Relaxed crystal structures

SnSi7 (P-43m), relaxed in r2SCAN+rVV10:
{"group": "P-43m", "cell": {"a": 5.571}, "sites": [["Sn", "1a", 0, 0, 0], ["Si", "3c", 0, 0.5, 0.5], ["Si", "4e", 0.2617, 0.2617, 0.2617]]}

PbSi7 (P-43m), relaxed in r2SCAN+rVV10:
{"group": "P-43m", "cell": {"a": 5.602}, "sites": [["Pb", "1a", 0, 0, 0], ["Si", "3c", 0, 0.5, 0.5], ["Si", "4e", 0.2647, 0.2647, 0.2647]]}

PbGe7 (P-43m), relaxed in r2SCAN+rVV10:
{"group": "P-43m", "cell": {"a": 5.819}, "sites": [["Pb", "1a", 0, 0, 0], ["Ge", "3c", 0, 0.5, 0.5], ["Ge", "4e", 0.2616, 0.2616, 0.2616]]}

PbSi7 (P-43m), relaxed in PBEsol:
{"group": "P-43m", "cell": {"a": 5.6}, "sites": [["Pb", "1a", 0, 0, 0], ["Si", "3c", 0, 0.5, 0.5], ["Si", "4e", 0.2651, 0.2651, 0.2651]]}
